Relaxed structures: F-43m InP(110) on Aea2 Si2CN4(100)

4 cells of InP(110) on 3 of Si2CN4(100), with [1-12] along [011]; the film is strained by +2.5% and +0.6% in the plane and −0.9% along its normal. The learned potential PET-MAD placed the film on the substrate, for up to three pairs of terminations. DFT then relaxed up to 6 Å on each side of the interface, with the rest of the substrate held and the rest of the film rigid, and the same atoms of each slab alone.

The strained slab of F-43m InP(110) alone (44 In and 44 P atoms), relaxed in r2SCAN+rVV10:
88
Lattice="-2.4176 6.9684 0 -12.0878 -6.9684 0 0 0 34.56" pbc="T T F"
P -7.802 -3.301 6.772
P -12.637 0.183 6.772
P -5.384 0.183 6.772
P -2.967 3.667 6.772
In -10.007 -4.349 7.421
In -7.589 -0.864 7.422
In -5.171 2.62 7.422
In -2.754 6.104 7.421
P -11.563 -3.198 9.049
In -11.548 -0.615 8.953
In -4.295 -0.615 8.953
P -9.146 0.286 9.049
P -1.893 0.286 9.049
In -9.131 2.87 8.953
In -1.878 2.869 8.953
P -6.729 3.77 9.049
In -10.333 -4.11 11.122
P -7.917 -3.219 11.074
In -7.915 -0.626 11.122
P -12.752 0.266 11.074
P -5.499 0.266 11.074
In -5.498 2.858 11.122
P -3.082 3.75 11.074
In -3.08 6.342 11.122
P -11.566 -3.201 13.157
In -11.555 -0.614 13.157
In -4.302 -0.614 13.157
P -9.149 0.283 13.157
P -1.896 0.283 13.157
In -9.137 2.87 13.157
In -1.884 2.87 13.157
P -6.731 3.767 13.157
In -10.346 -4.098 15.219
P -7.94 -3.201 15.218
In -7.928 -0.614 15.219
P -12.775 0.283 15.218
P -5.522 0.283 15.218
In -5.511 2.87 15.219
P -3.105 3.767 15.218
In -3.093 6.355 15.219
P -11.566 -3.201 17.28
In -11.555 -0.614 17.28
In -4.302 -0.614 17.28
P -9.149 0.283 17.28
P -1.896 0.283 17.28
In -9.137 2.87 17.28
In -1.884 2.87 17.28
P -6.731 3.767 17.28
In -10.346 -4.098 19.342
P -7.94 -3.201 19.341
In -7.928 -0.614 19.342
P -12.775 0.283 19.341
P -5.522 0.283 19.341
In -5.511 2.87 19.342
P -3.105 3.767 19.341
In -3.093 6.355 19.342
P -11.566 -3.201 21.402
In -11.555 -0.614 21.403
In -4.302 -0.614 21.403
P -9.149 0.283 21.402
P -1.896 0.283 21.402
In -9.137 2.87 21.403
In -1.884 2.87 21.403
P -6.731 3.767 21.402
In -10.33 -4.11 23.429
In -7.912 -0.625 23.429
In -5.495 2.859 23.429
In -3.077 6.343 23.429
P -7.915 -3.218 23.486
P -12.75 0.267 23.486
P -5.497 0.267 23.486
P -3.08 3.751 23.486
P -11.561 -3.2 25.511
P -9.144 0.284 25.511
P -1.891 0.284 25.511
P -6.726 3.768 25.511
In -11.537 -0.62 25.593
In -4.284 -0.62 25.593
In -9.119 2.864 25.593
In -1.866 2.864 25.593
In -10.011 -4.355 27.13
In -7.593 -0.871 27.13
In -5.175 2.613 27.13
In -2.758 6.098 27.13
P -7.807 -3.305 27.777
P -12.642 0.179 27.777
P -5.389 0.18 27.777
P -2.972 3.664 27.777
